Relaxed surfaces of Ti3C2O2K (R-3m)

Miller indices refer to the conventional cell with roughly a = 3.1 Å, c = 33.6 Å. A slab's termination, or an adsorbate's site, needn't be the most stable one. Unless it was free, the lattice is the bulk crystal's, which may come from another functional.

A (0001) slab (4 C, 2 K, 4 O and 6 Ti atoms), relaxed in r2SCAN:
16
Lattice="3.0523 0 0 0 5.2868 0 0 0 26.6594" pbc="T T F"
K 0 5.26 7.904
O 1.526 0.858 9.75
O 0 3.54 9.791
Ti 0 1.784 10.837
Ti 1.526 4.396 10.874
C 0 0.005 12.065
C 1.526 2.638 12.053
Ti 1.526 0.881 13.33
Ti 0 3.525 13.33
C 0 1.758 14.594
C 1.526 4.411 14.606
Ti 1.526 2.653 15.785
Ti 0 5.265 15.822
O 1.526 0.904 16.91
O 0 3.509 16.868
K 0 1.789 18.755
